Relaxed crystal structures

Sc5Pt2 (Ibam), relaxed in r2SCAN:
{"group": "Ibam", "cell": {"a": 6.59, "b": 13.698, "c": 6.358}, "sites": [["Sc", "4a", 0, 0, 0.25], ["Sc", "8g", 0, 0.2302, 0.25], ["Sc", "8j", 0.148, 0.4132, 0], ["Pt", "8j", 0.247, 0.6243, 0]]}

CaPtSi2 (Cmcm), relaxed in r2SCAN:
{"group": "Cmcm", "cell": {"a": 4.267, "b": 17.409, "c": 4.01}, "sites": [["Ca", "4c", 0, 0.1045, 0.25], ["Pt", "4c", 0, 0.3241, 0.25], ["Si", "4c", 0, 0.4618, 0.25], ["Si", "4c", 0, 0.7527, 0.25]]}

CaPtGe2 (Immm), relaxed in r2SCAN:
{"group": "Immm", "cell": {"a": 4.417, "b": 8.851, "c": 16.109}, "sites": [["Ca", "4g", 0, 0.247, 0], ["Ca", "4i", 0, 0, 0.2028], ["Pt", "8l", 0, 0.2505, 0.3517], ["Ge", "4i", 0, 0, 0.4229], ["Ge", "4j", 0.5, 0, 0.0748], ["Ge", "8l", 0, 0.3511, 0.1974]]}

Y2PtSn (P21/m), relaxed in r2SCAN:
{"group": "P2_1/m", "cell": {"a": 6.067, "b": 4.352, "c": 8.157, "beta": 111.22}, "sites": [["Y", "2e", 0.205, 0.25, 0.4472], ["Y", "2e", 0.2287, 0.25, 0.9051], ["Pt", "2e", 0.6669, 0.25, 0.2945], ["Sn", "2e", 0.6751, 0.25, 0.7925]]}

Y2PtSn (Fm-3m), relaxed in r2SCAN:
{"group": "Fm-3m", "cell": {"a": 7.266}, "sites": [["Y", "8c", 0.25, 0.25, 0.25], ["Pt", "4a", 0, 0, 0], ["Sn", "4b", 0.5, 0.5, 0.5]]}

Mg5Pt3 (P63/mcm), relaxed in r2SCAN:
{"group": "P6_3/mcm", "cell": {"a": 7.768, "c": 5.385}, "sites": [["Mg", "4d", "1/3", "2/3", 0], ["Mg", "6g", 0.2582, 0, 0.25], ["Pt", "6g", 0.6094, 0, 0.25]]}
